Relaxed structures from a DFT study of these cases:
- a 2-atom Bi cluster on Cu(100)
- a single Bi adatom on Cu(100)
- a 3-atom Bi cluster on Cu(100)
- a 4-atom Bi cluster on Cu(100)

They can include metastable forms and reference structures, such as a clean host or a free molecule. Learned potentials proposed many of the starting structures, and made any amorphous part.

A slab (BiCu80), relaxed in r2SCAN+rVV10 with the first 32 atoms held:
81
Lattice="10.0709 0 0 0 10.0709 0 0 0 25.6" pbc="T T F"
Cu 0 0 2
Cu 2.518 0 2
Cu 5.035 0 2
Cu 7.553 0 2
Cu 0 2.518 2
Cu 2.518 2.518 2
Cu 5.035 2.518 2
Cu 7.553 2.518 2
Cu 0 5.035 2
Cu 2.518 5.035 2
Cu 5.035 5.035 2
Cu 7.553 5.035 2
Cu 0 7.553 2
Cu 2.518 7.553 2
Cu 5.035 7.553 2
Cu 7.553 7.553 2
Cu 1.259 1.259 3.78
Cu 3.777 1.259 3.78
Cu 6.294 1.259 3.78
Cu 8.812 1.259 3.78
Cu 1.259 3.777 3.78
Cu 3.777 3.777 3.78
Cu 6.294 3.777 3.78
Cu 8.812 3.777 3.78
Cu 1.259 6.294 3.78
Cu 3.777 6.294 3.78
Cu 6.294 6.294 3.78
Cu 8.812 6.294 3.78
Cu 1.259 8.812 3.78
Cu 3.777 8.812 3.78
Cu 6.294 8.812 3.78
Cu 8.812 8.812 3.78
Cu 0.002 0.002 5.57
Cu 2.516 0.002 5.57
Cu 5.037 0.001 5.563
Cu 7.552 0.001 5.562
Cu 0.002 2.516 5.57
Cu 2.516 2.516 5.57
Cu 5.037 2.517 5.563
Cu 7.552 2.517 5.562
Cu 0.001 5.037 5.563
Cu 2.517 5.037 5.563
Cu 5.038 5.038 5.564
Cu 7.551 5.038 5.563
Cu 0.001 7.552 5.562
Cu 2.517 7.552 5.562
Cu 5.038 7.551 5.563
Cu 7.551 7.551 5.563
Cu 6.294 1.259 7.346
Cu 3.773 3.773 7.345
Cu 8.816 3.773 7.345
Cu 1.259 6.294 7.346
Cu 3.773 8.816 7.345
Cu 8.816 8.816 7.345
Cu 1.259 1.259 7.36
Cu 3.77 1.259 7.354
Cu 8.818 1.259 7.354
Cu 1.259 3.77 7.354
Cu 6.294 3.777 7.35
Cu 3.777 6.294 7.35
Cu 6.294 6.294 7.356
Cu 8.812 6.294 7.35
Cu 1.259 8.818 7.354
Cu 6.294 8.812 7.35
Cu 5.048 0.001 9.076
Cu 7.541 0.001 9.076
Cu 5.048 2.517 9.076
Cu 7.541 2.517 9.076
Cu 2.56 2.561 9.125
Cu 10.028 2.561 9.125
Cu 0.001 5.048 9.076
Cu 2.517 5.048 9.076
Cu 5.032 5.032 9.075
Cu 7.557 5.032 9.075
Cu 0.001 7.541 9.076
Cu 2.517 7.541 9.076
Cu 5.032 7.557 9.075
Cu 7.557 7.557 9.075
Cu 2.561 10.028 9.125
Cu 10.028 10.028 9.125
Bi 1.259 1.259 11.011

A slab (BiCu80), relaxed in RPBE with the first 32 atoms held:
81
Lattice="10.3891 0 0 0 10.3891 0 0 0 26.409" pbc="T T F"
Cu 0 0 2.063
Cu 2.598 0 2.063
Cu 5.194 0 2.063
Cu 7.792 0 2.063
Cu 0 2.598 2.063
Cu 2.598 2.598 2.063
Cu 5.194 2.598 2.063
Cu 7.792 2.598 2.063
Cu 0 5.194 2.063
Cu 2.598 5.194 2.063
Cu 5.194 5.194 2.063
Cu 7.792 5.194 2.063
Cu 0 7.792 2.063
Cu 2.598 7.792 2.063
Cu 5.194 7.792 2.063
Cu 7.792 7.792 2.063
Cu 1.299 1.299 3.9
Cu 3.896 1.299 3.9
Cu 6.493 1.299 3.9
Cu 9.091 1.299 3.9
Cu 1.299 3.896 3.9
Cu 3.896 3.896 3.9
Cu 6.493 3.896 3.9
Cu 9.091 3.896 3.9
Cu 1.299 6.493 3.9
Cu 3.896 6.493 3.9
Cu 6.493 6.493 3.9
Cu 9.091 6.493 3.9
Cu 1.299 9.091 3.9
Cu 3.896 9.091 3.9
Cu 6.493 9.091 3.9
Cu 9.091 9.091 3.9
Cu 0.001 0.001 5.741
Cu 2.596 0.001 5.741
Cu 5.196 0.001 5.734
Cu 7.791 0.001 5.734
Cu 0.001 2.597 5.741
Cu 2.597 2.597 5.741
Cu 5.196 2.597 5.734
Cu 7.791 2.597 5.734
Cu 0.001 5.196 5.734
Cu 2.597 5.196 5.734
Cu 5.196 5.196 5.734
Cu 7.79 5.197 5.734
Cu 0.001 7.791 5.734
Cu 2.597 7.791 5.734
Cu 5.197 7.79 5.734
Cu 7.79 7.79 5.734
Cu 1.299 1.299 7.578
Cu 3.887 1.299 7.58
Cu 6.493 1.299 7.568
Cu 9.1 1.299 7.579
Cu 1.299 3.887 7.58
Cu 3.888 3.888 7.573
Cu 6.493 3.897 7.572
Cu 9.098 3.889 7.573
Cu 1.299 6.493 7.568
Cu 3.897 6.493 7.572
Cu 6.493 6.493 7.577
Cu 9.089 6.493 7.571
Cu 1.299 9.1 7.579
Cu 3.888 9.098 7.573
Cu 6.493 9.089 7.571
Cu 9.098 9.098 7.573
Cu 5.208 0 9.342
Cu 7.779 0 9.342
Cu 5.208 2.597 9.342
Cu 7.779 2.597 9.342
Cu 0 5.208 9.342
Cu 2.597 5.208 9.342
Cu 5.192 5.192 9.342
Cu 7.795 5.192 9.342
Cu 0 7.779 9.342
Cu 2.597 7.779 9.342
Cu 5.192 7.795 9.342
Cu 7.795 7.795 9.342
Cu 2.638 2.638 9.411
Cu 10.348 2.638 9.411
Cu 2.638 10.348 9.411
Cu 10.348 10.348 9.411
Bi 1.299 1.298 11.325

A slab (BiCu80), relaxed in PBEsol with the first 32 atoms held:
81
Lattice="10.08 0 0 0 10.08 0 0 0 25.623" pbc="T T F"
Cu 0 0 2.002
Cu 2.52 0 2.002
Cu 5.04 0 2.002
Cu 7.56 0 2.002
Cu 0 2.52 2.002
Cu 2.52 2.52 2.002
Cu 5.04 2.52 2.002
Cu 7.56 2.52 2.002
Cu 0 5.04 2.002
Cu 2.52 5.04 2.002
Cu 5.04 5.04 2.002
Cu 7.56 5.04 2.002
Cu 0 7.56 2.002
Cu 2.52 7.56 2.002
Cu 5.04 7.56 2.002
Cu 7.56 7.56 2.002
Cu 1.26 1.26 3.783
Cu 3.78 1.26 3.783
Cu 6.3 1.26 3.783
Cu 8.82 1.26 3.783
Cu 1.26 3.78 3.783
Cu 3.78 3.78 3.783
Cu 6.3 3.78 3.783
Cu 8.82 3.78 3.783
Cu 1.26 6.3 3.783
Cu 3.78 6.3 3.783
Cu 6.3 6.3 3.783
Cu 8.82 6.3 3.783
Cu 1.26 8.82 3.783
Cu 3.78 8.82 3.783
Cu 6.3 8.82 3.783
Cu 8.82 8.82 3.783
Cu 0.002 0.002 5.572
Cu 2.519 0.002 5.572
Cu 5.041 0.001 5.565
Cu 7.559 0.001 5.565
Cu 0.002 2.519 5.572
Cu 2.519 2.519 5.572
Cu 5.041 2.519 5.565
Cu 7.559 2.519 5.565
Cu 0.001 5.041 5.565
Cu 2.519 5.041 5.565
Cu 5.042 5.042 5.565
Cu 7.558 5.042 5.565
Cu 0.001 7.559 5.565
Cu 2.519 7.559 5.565
Cu 5.042 7.558 5.565
Cu 7.558 7.558 5.565
Cu 6.3 1.26 7.347
Cu 3.776 3.776 7.347
Cu 8.824 3.776 7.346
Cu 1.26 6.3 7.347
Cu 3.776 8.824 7.346
Cu 8.824 8.824 7.346
Cu 1.26 1.26 7.361
Cu 3.774 1.26 7.355
Cu 8.826 1.26 7.355
Cu 1.26 3.774 7.355
Cu 6.3 3.78 7.351
Cu 3.78 6.3 7.351
Cu 6.3 6.3 7.356
Cu 8.82 6.3 7.351
Cu 1.26 8.826 7.355
Cu 6.3 8.82 7.351
Cu 5.052 0.001 9.074
Cu 7.548 0.001 9.073
Cu 5.052 2.519 9.074
Cu 7.548 2.519 9.074
Cu 2.562 2.562 9.125
Cu 10.038 2.562 9.124
Cu 5.037 5.037 9.072
Cu 7.563 5.037 9.072
Cu 0.001 5.052 9.073
Cu 2.519 5.052 9.074
Cu 0.001 7.548 9.073
Cu 2.519 7.548 9.074
Cu 5.037 7.563 9.072
Cu 7.563 7.563 9.072
Cu 2.562 10.038 9.124
Cu 10.038 10.038 9.124
Bi 1.26 1.26 11

A slab (Bi2Cu80), relaxed in r2SCAN+rVV10 with the first 32 atoms held:
82
Lattice="10.0709 0 0 0 10.0709 0 0 0 25.6" pbc="T T F"
Cu 0 0 2
Cu 2.518 0 2
Cu 5.035 0 2
Cu 7.553 0 2
Cu 0 2.518 2
Cu 2.518 2.518 2
Cu 5.035 2.518 2
Cu 7.553 2.518 2
Cu 0 5.035 2
Cu 2.518 5.035 2
Cu 5.035 5.035 2
Cu 7.553 5.035 2
Cu 0 7.553 2
Cu 2.518 7.553 2
Cu 5.035 7.553 2
Cu 7.553 7.553 2
Cu 1.259 1.259 3.78
Cu 3.777 1.259 3.78
Cu 6.294 1.259 3.78
Cu 8.812 1.259 3.78
Cu 1.259 3.777 3.78
Cu 3.777 3.777 3.78
Cu 6.294 3.777 3.78
Cu 8.812 3.777 3.78
Cu 1.259 6.294 3.78
Cu 3.777 6.294 3.78
Cu 6.294 6.294 3.78
Cu 8.812 6.294 3.78
Cu 1.259 8.812 3.78
Cu 3.777 8.812 3.78
Cu 6.294 8.812 3.78
Cu 8.812 8.812 3.78
Cu 2.518 2.518 5.556
Cu 5.036 2.518 5.557
Cu 7.558 2.518 5.561
Cu 10.066 2.518 5.561
Cu 0 5.039 5.563
Cu 2.521 5.038 5.571
Cu 5.033 5.038 5.571
Cu 7.553 5.039 5.563
Cu 2.523 7.553 5.573
Cu 5.03 7.553 5.573
Cu 7.558 7.553 5.558
Cu 10.066 7.553 5.558
Cu 0 10.067 5.563
Cu 2.521 10.068 5.57
Cu 5.033 10.068 5.571
Cu 7.553 10.067 5.563
Cu 1.26 1.254 7.339
Cu 3.777 1.253 7.342
Cu 6.294 1.254 7.339
Cu 1.26 3.782 7.339
Cu 3.777 3.782 7.342
Cu 6.294 3.782 7.339
Cu 8.812 6.293 7.343
Cu 8.812 8.814 7.343
Cu 8.812 1.26 7.351
Cu 8.812 3.775 7.351
Cu 1.271 6.309 7.355
Cu 3.777 6.309 7.375
Cu 6.282 6.309 7.355
Cu 1.271 8.798 7.355
Cu 3.777 8.797 7.375
Cu 6.282 8.798 7.355
Cu 2.471 0.036 9.099
Cu 5.082 0.036 9.099
Cu 0.006 2.518 9.07
Cu 2.52 2.518 9.064
Cu 5.033 2.518 9.064
Cu 7.547 2.518 9.07
Cu 2.471 4.999 9.099
Cu 5.082 4.999 9.099
Cu 7.563 5.04 9.075
Cu 10.061 5.04 9.075
Cu 7.579 7.553 9.074
Cu 10.045 7.553 9.074
Cu 7.563 10.067 9.075
Cu 10.061 10.067 9.075
Cu 2.453 7.553 9.202
Cu 5.1 7.553 9.202
Bi 3.777 6.016 11.143
Bi 3.777 9.09 11.143

A slab (Bi2Cu80), relaxed in RPBE with the first 32 atoms held:
82
Lattice="10.3891 0 0 0 10.3891 0 0 0 26.409" pbc="T T F"
Cu 0 0 2.063
Cu 2.598 0 2.063
Cu 5.194 0 2.063
Cu 7.792 0 2.063
Cu 0 2.598 2.063
Cu 2.598 2.598 2.063
Cu 5.194 2.598 2.063
Cu 7.792 2.598 2.063
Cu 0 5.194 2.063
Cu 2.598 5.194 2.063
Cu 5.194 5.194 2.063
Cu 7.792 5.194 2.063
Cu 0 7.792 2.063
Cu 2.598 7.792 2.063
Cu 5.194 7.792 2.063
Cu 7.792 7.792 2.063
Cu 1.299 1.299 3.9
Cu 3.896 1.299 3.9
Cu 6.493 1.299 3.9
Cu 9.091 1.299 3.9
Cu 1.299 3.896 3.9
Cu 3.896 3.896 3.9
Cu 6.493 3.896 3.9
Cu 9.091 3.896 3.9
Cu 1.299 6.493 3.9
Cu 3.896 6.493 3.9
Cu 6.493 6.493 3.9
Cu 9.091 6.493 3.9
Cu 1.299 9.091 3.9
Cu 3.896 9.091 3.9
Cu 6.493 9.091 3.9
Cu 9.091 9.091 3.9
Cu 2.597 2.598 5.728
Cu 5.195 2.598 5.729
Cu 7.794 2.598 5.733
Cu 10.387 2.598 5.733
Cu 0.001 5.198 5.733
Cu 2.6 5.197 5.742
Cu 5.192 5.197 5.742
Cu 7.791 5.198 5.733
Cu 2.602 7.792 5.744
Cu 5.191 7.792 5.745
Cu 7.796 7.792 5.728
Cu 10.385 7.792 5.728
Cu 0.001 10.386 5.733
Cu 2.6 10.387 5.742
Cu 5.192 10.387 5.742
Cu 7.791 10.386 5.733
Cu 1.303 1.29 7.565
Cu 3.896 1.289 7.569
Cu 6.489 1.29 7.566
Cu 9.091 1.301 7.571
Cu 1.303 3.905 7.566
Cu 3.896 3.906 7.569
Cu 6.489 3.905 7.566
Cu 9.091 3.894 7.571
Cu 1.315 6.509 7.581
Cu 3.896 6.51 7.598
Cu 6.477 6.509 7.582
Cu 9.091 6.491 7.561
Cu 1.315 9.075 7.581
Cu 3.896 9.074 7.598
Cu 6.477 9.075 7.582
Cu 9.091 9.093 7.561
Cu 0.007 2.597 9.336
Cu 2.6 2.597 9.329
Cu 5.192 2.597 9.329
Cu 7.785 2.597 9.336
Cu 7.803 5.199 9.338
Cu 10.378 5.199 9.338
Cu 7.821 7.792 9.336
Cu 10.36 7.792 9.336
Cu 7.803 10.385 9.338
Cu 10.378 10.385 9.338
Cu 2.552 0.032 9.384
Cu 5.24 0.031 9.384
Cu 2.552 5.163 9.384
Cu 5.24 5.163 9.384
Cu 2.525 7.792 9.484
Cu 5.267 7.792 9.484
Bi 3.896 6.247 11.461
Bi 3.896 9.337 11.461

A slab (Bi2Cu80), relaxed in PBEsol with the first 32 atoms held:
82
Lattice="10.08 0 0 0 10.08 0 0 0 25.623" pbc="T T F"
Cu 0 0 2.002
Cu 2.52 0 2.002
Cu 5.04 0 2.002
Cu 7.56 0 2.002
Cu 0 2.52 2.002
Cu 2.52 2.52 2.002
Cu 5.04 2.52 2.002
Cu 7.56 2.52 2.002
Cu 0 5.04 2.002
Cu 2.52 5.04 2.002
Cu 5.04 5.04 2.002
Cu 7.56 5.04 2.002
Cu 0 7.56 2.002
Cu 2.52 7.56 2.002
Cu 5.04 7.56 2.002
Cu 7.56 7.56 2.002
Cu 1.26 1.26 3.783
Cu 3.78 1.26 3.783
Cu 6.3 1.26 3.783
Cu 8.82 1.26 3.783
Cu 1.26 3.78 3.783
Cu 3.78 3.78 3.783
Cu 6.3 3.78 3.783
Cu 8.82 3.78 3.783
Cu 1.26 6.3 3.783
Cu 3.78 6.3 3.783
Cu 6.3 6.3 3.783
Cu 8.82 6.3 3.783
Cu 1.26 8.82 3.783
Cu 3.78 8.82 3.783
Cu 6.3 8.82 3.783
Cu 8.82 8.82 3.783
Cu 2.52 2.52 5.559
Cu 5.04 2.52 5.559
Cu 7.564 2.52 5.563
Cu 10.076 2.52 5.563
Cu 0 5.043 5.565
Cu 2.523 5.043 5.572
Cu 5.037 5.043 5.573
Cu 7.56 5.043 5.565
Cu 2.525 7.56 5.575
Cu 5.035 7.56 5.575
Cu 7.564 7.56 5.56
Cu 10.076 7.56 5.56
Cu 0 10.077 5.565
Cu 2.523 10.077 5.572
Cu 5.037 10.077 5.572
Cu 7.56 10.077 5.565
Cu 1.261 1.255 7.34
Cu 3.78 1.254 7.344
Cu 6.299 1.255 7.34
Cu 1.261 3.785 7.34
Cu 3.78 3.786 7.344
Cu 6.299 3.785 7.34
Cu 8.82 6.299 7.343
Cu 8.82 8.822 7.343
Cu 8.82 1.261 7.351
Cu 8.82 3.779 7.351
Cu 1.272 6.313 7.356
Cu 3.78 6.314 7.378
Cu 6.288 6.313 7.356
Cu 1.272 8.807 7.356
Cu 3.78 8.806 7.378
Cu 6.288 8.807 7.356
Cu 2.473 0.037 9.1
Cu 5.087 0.037 9.1
Cu 0.006 2.52 9.067
Cu 2.523 2.52 9.064
Cu 5.037 2.52 9.064
Cu 7.554 2.52 9.067
Cu 2.473 5.003 9.1
Cu 5.087 5.003 9.1
Cu 7.57 5.045 9.072
Cu 10.07 5.045 9.072
Cu 7.585 7.56 9.072
Cu 10.055 7.56 9.071
Cu 7.57 10.075 9.071
Cu 10.07 10.076 9.071
Cu 2.454 7.56 9.198
Cu 5.106 7.56 9.198
Bi 3.78 6.035 11.129
Bi 3.78 9.085 11.129

A slab (Bi3Cu80), relaxed in r2SCAN+rVV10 with the first 32 atoms held:
83
Lattice="10.0709 0 0 0 10.0709 0 0 0 25.6" pbc="T T F"
Cu 0 0 2
Cu 2.518 0 2
Cu 5.035 0 2
Cu 7.553 0 2
Cu 0 2.518 2
Cu 2.518 2.518 2
Cu 5.035 2.518 2
Cu 7.553 2.518 2
Cu 0 5.035 2
Cu 2.518 5.035 2
Cu 5.035 5.035 2
Cu 7.553 5.035 2
Cu 0 7.553 2
Cu 2.518 7.553 2
Cu 5.035 7.553 2
Cu 7.553 7.553 2
Cu 1.259 1.259 3.78
Cu 3.777 1.259 3.78
Cu 6.294 1.259 3.78
Cu 8.812 1.259 3.78
Cu 1.259 3.777 3.78
Cu 3.777 3.777 3.78
Cu 6.294 3.777 3.78
Cu 8.812 3.777 3.78
Cu 1.259 6.294 3.78
Cu 3.777 6.294 3.78
Cu 6.294 6.294 3.78
Cu 8.812 6.294 3.78
Cu 1.259 8.812 3.78
Cu 3.777 8.812 3.78
Cu 6.294 8.812 3.78
Cu 8.812 8.812 3.78
Cu 7.549 0 5.567
Cu 2.515 2.515 5.555
Cu 5.037 2.526 5.557
Cu 7.553 2.517 5.555
Cu 10.069 2.511 5.563
Cu 2.526 5.037 5.557
Cu 5.042 5.042 5.567
Cu 7.554 5.042 5.571
Cu 10.069 5.038 5.571
Cu 0 7.549 5.568
Cu 2.517 7.553 5.555
Cu 5.042 7.554 5.571
Cu 7.552 7.552 5.575
Cu 2.511 10.069 5.563
Cu 5.038 10.069 5.571
Cu 10.065 10.065 5.564
Cu 8.804 1.247 7.344
Cu 3.766 1.263 7.331
Cu 6.285 1.262 7.337
Cu 1.263 3.766 7.331
Cu 3.784 3.784 7.333
Cu 6.313 3.799 7.35
Cu 8.807 3.782 7.344
Cu 1.262 6.285 7.337
Cu 3.799 6.313 7.35
Cu 1.247 8.804 7.344
Cu 3.783 8.807 7.344
Cu 1.254 1.254 7.355
Cu 6.313 6.313 7.38
Cu 8.797 6.302 7.375
Cu 6.302 8.797 7.375
Cu 8.793 8.793 7.36
Cu 7.569 0.044 9.108
Cu 4.961 0.06 9.087
Cu 2.523 2.523 9.066
Cu 5.04 2.532 9.067
Cu 7.551 2.511 9.069
Cu 10.062 2.491 9.078
Cu 0.06 4.961 9.087
Cu 2.532 5.04 9.067
Cu 5.009 5.009 9.076
Cu 0.044 7.569 9.108
Cu 2.511 7.551 9.069
Cu 2.491 10.062 9.078
Cu 10.061 10.061 9.085
Cu 7.58 4.993 9.181
Cu 4.993 7.58 9.18
Cu 7.59 7.59 9.258
Bi 9.156 6.185 11.163
Bi 6.185 9.156 11.163
Bi 6.034 6.034 11.261

A slab (Bi3Cu80), relaxed in r2SCAN+rVV10 with the first 32 atoms held:
83
Lattice="10.0709 0 0 0 10.0709 0 0 0 25.6" pbc="T T F"
Cu 0 0 2
Cu 2.518 0 2
Cu 5.035 0 2
Cu 7.553 0 2
Cu 0 2.518 2
Cu 2.518 2.518 2
Cu 5.035 2.518 2
Cu 7.553 2.518 2
Cu 0 5.035 2
Cu 2.518 5.035 2
Cu 5.035 5.035 2
Cu 7.553 5.035 2
Cu 0 7.553 2
Cu 2.518 7.553 2
Cu 5.035 7.553 2
Cu 7.553 7.553 2
Cu 1.259 1.259 3.78
Cu 3.777 1.259 3.78
Cu 6.294 1.259 3.78
Cu 8.812 1.259 3.78
Cu 1.259 3.777 3.78
Cu 3.777 3.777 3.78
Cu 6.294 3.777 3.78
Cu 8.812 3.777 3.78
Cu 1.259 6.294 3.78
Cu 3.777 6.294 3.78
Cu 6.294 6.294 3.78
Cu 8.812 6.294 3.78
Cu 1.259 8.812 3.78
Cu 3.777 8.812 3.78
Cu 6.294 8.812 3.78
Cu 8.812 8.812 3.78
Cu 0.006 0.001 5.563
Cu 2.514 0.003 5.559
Cu 7.551 0.001 5.568
Cu 0.003 2.521 5.566
Cu 2.515 2.513 5.556
Cu 5.033 2.518 5.559
Cu 7.556 2.519 5.559
Cu 0 5.039 5.568
Cu 2.517 5.038 5.571
Cu 5.036 5.035 5.568
Cu 7.557 5.033 5.556
Cu 0.003 7.553 5.57
Cu 2.514 7.551 5.57
Cu 5.034 7.551 5.573
Cu 7.554 7.554 5.562
Cu 5.032 10.069 5.566
Cu 3.785 1.249 7.343
Cu 1.256 1.261 7.345
Cu 6.295 1.257 7.345
Cu 3.76 3.781 7.346
Cu 6.291 3.776 7.335
Cu 8.823 3.784 7.346
Cu 6.3 6.296 7.34
Cu 6.289 8.811 7.343
Cu 8.815 8.813 7.343
Cu 8.804 1.252 7.35
Cu 1.271 3.792 7.359
Cu 1.267 6.292 7.365
Cu 3.765 6.296 7.361
Cu 8.813 6.307 7.352
Cu 1.272 8.797 7.36
Cu 3.765 8.802 7.356
Cu 0.005 0.013 9.081
Cu 2.506 0.015 9.074
Cu 5.008 0.044 9.123
Cu 7.575 0.024 9.115
Cu 0.001 2.51 9.075
Cu 2.525 2.496 9.073
Cu 5.032 2.518 9.074
Cu 7.553 2.53 9.07
Cu 5.06 4.98 9.081
Cu 7.555 5.032 9.067
Cu 10.043 5.004 9.116
Cu 5.033 7.549 9.095
Cu 7.579 7.541 9.13
Cu 10.05 7.605 9.111
Cu 2.522 4.986 9.195
Cu 2.516 7.584 9.202
Bi 6.274 8.849 11.089
Bi 4.098 6.187 11.217
Bi 1.004 6.323 11.166

A slab (Bi3Cu80), relaxed in RPBE with the first 32 atoms held:
83
Lattice="10.3891 0 0 0 10.3891 0 0 0 26.409" pbc="T T F"
Cu 0 0 2.063
Cu 2.598 0 2.063
Cu 5.194 0 2.063
Cu 7.792 0 2.063
Cu 0 2.598 2.063
Cu 2.598 2.598 2.063
Cu 5.194 2.598 2.063
Cu 7.792 2.598 2.063
Cu 0 5.194 2.063
Cu 2.598 5.194 2.063
Cu 5.194 5.194 2.063
Cu 7.792 5.194 2.063
Cu 0 7.792 2.063
Cu 2.598 7.792 2.063
Cu 5.194 7.792 2.063
Cu 7.792 7.792 2.063
Cu 1.299 1.299 3.9
Cu 3.896 1.299 3.9
Cu 6.493 1.299 3.9
Cu 9.091 1.299 3.9
Cu 1.299 3.896 3.9
Cu 3.896 3.896 3.9
Cu 6.493 3.896 3.9
Cu 9.091 3.896 3.9
Cu 1.299 6.493 3.9
Cu 3.896 6.493 3.9
Cu 6.493 6.493 3.9
Cu 9.091 6.493 3.9
Cu 1.299 9.091 3.9
Cu 3.896 9.091 3.9
Cu 6.493 9.091 3.9
Cu 9.091 9.091 3.9
Cu 0.006 0 5.734
Cu 2.593 0.003 5.729
Cu 7.791 -0.001 5.741
Cu 0.002 2.6 5.737
Cu 2.595 2.593 5.726
Cu 5.192 2.598 5.731
Cu 7.795 2.599 5.731
Cu 0 5.198 5.74
Cu 2.596 5.197 5.743
Cu 5.195 5.194 5.739
Cu 7.797 5.192 5.727
Cu 0.003 7.792 5.743
Cu 2.593 7.79 5.741
Cu 5.194 7.79 5.744
Cu 7.794 7.792 5.734
Cu 5.191 10.388 5.737
Cu 1.294 1.302 7.564
Cu 3.907 1.287 7.565
Cu 6.495 1.293 7.569
Cu 9.077 1.288 7.576
Cu 1.313 3.916 7.585
Cu 3.879 3.906 7.572
Cu 6.487 3.899 7.56
Cu 9.106 3.906 7.571
Cu 1.308 6.49 7.59
Cu 3.884 6.497 7.584
Cu 6.498 6.496 7.565
Cu 9.093 6.509 7.582
Cu 1.311 9.071 7.586
Cu 3.884 9.079 7.581
Cu 6.486 9.088 7.564
Cu 9.092 9.088 7.574
Cu 0.005 0.014 9.344
Cu 2.582 0.02 9.334
Cu 0.001 2.588 9.339
Cu 2.604 2.573 9.335
Cu 5.191 2.599 9.336
Cu 7.792 2.61 9.334
Cu 7.795 5.188 9.329
Cu 5.165 0.045 9.402
Cu 7.81 0.021 9.402
Cu 5.217 5.142 9.365
Cu 10.367 5.162 9.4
Cu 5.188 7.787 9.366
Cu 7.816 7.778 9.413
Cu 10.373 7.843 9.397
Cu 2.606 5.14 9.478
Cu 2.595 7.831 9.479
Bi 6.448 9.106 11.399
Bi 4.209 6.412 11.538
Bi 1.086 6.519 11.481

A slab (Bi3Cu80), relaxed in PBEsol with the first 32 atoms held:
83
Lattice="10.08 0 0 0 10.08 0 0 0 25.623" pbc="T T F"
Cu 0 0 2.002
Cu 2.52 0 2.002
Cu 5.04 0 2.002
Cu 7.56 0 2.002
Cu 0 2.52 2.002
Cu 2.52 2.52 2.002
Cu 5.04 2.52 2.002
Cu 7.56 2.52 2.002
Cu 0 5.04 2.002
Cu 2.52 5.04 2.002
Cu 5.04 5.04 2.002
Cu 7.56 5.04 2.002
Cu 0 7.56 2.002
Cu 2.52 7.56 2.002
Cu 5.04 7.56 2.002
Cu 7.56 7.56 2.002
Cu 1.26 1.26 3.783
Cu 3.78 1.26 3.783
Cu 6.3 1.26 3.783
Cu 8.82 1.26 3.783
Cu 1.26 3.78 3.783
Cu 3.78 3.78 3.783
Cu 6.3 3.78 3.783
Cu 8.82 3.78 3.783
Cu 1.26 6.3 3.783
Cu 3.78 6.3 3.783
Cu 6.3 6.3 3.783
Cu 8.82 6.3 3.783
Cu 1.26 8.82 3.783
Cu 3.78 8.82 3.783
Cu 6.3 8.82 3.783
Cu 8.82 8.82 3.783
Cu 0.006 0.001 5.565
Cu 2.516 0.003 5.56
Cu 7.558 0.001 5.569
Cu 0.003 2.523 5.568
Cu 2.517 2.516 5.558
Cu 5.037 2.521 5.562
Cu 7.563 2.521 5.561
Cu 0.001 5.043 5.57
Cu 2.519 5.042 5.574
Cu 5.04 5.039 5.569
Cu 7.564 5.038 5.558
Cu 0.003 7.56 5.573
Cu 2.516 7.557 5.572
Cu 5.039 7.558 5.575
Cu 7.561 7.561 5.565
Cu 5.037 10.078 5.568
Cu 1.257 1.263 7.345
Cu 3.787 1.252 7.343
Cu 6.302 1.257 7.347
Cu 3.765 3.786 7.349
Cu 6.297 3.779 7.336
Cu 8.831 3.786 7.346
Cu 6.306 6.301 7.339
Cu 6.296 8.82 7.345
Cu 8.82 8.822 7.346
Cu 8.811 1.253 7.352
Cu 1.272 3.796 7.361
Cu 1.268 6.298 7.372
Cu 3.767 6.3 7.362
Cu 8.822 6.312 7.353
Cu 1.272 8.805 7.361
Cu 3.768 8.811 7.354
Cu 0.006 0.013 9.078
Cu 2.508 0.016 9.071
Cu 5.01 0.045 9.121
Cu 7.581 0.023 9.122
Cu 0.002 2.512 9.072
Cu 2.527 2.498 9.071
Cu 5.037 2.521 9.073
Cu 7.56 2.532 9.067
Cu 5.067 4.985 9.086
Cu 7.562 5.036 9.065
Cu 10.051 5.006 9.117
Cu 7.585 7.543 9.13
Cu 5.037 7.556 9.084
Cu 10.056 7.614 9.114
Cu 2.528 4.989 9.196
Cu 2.519 7.596 9.199
Bi 1.023 6.326 11.149
Bi 6.266 8.842 11.076
Bi 4.102 6.215 11.207
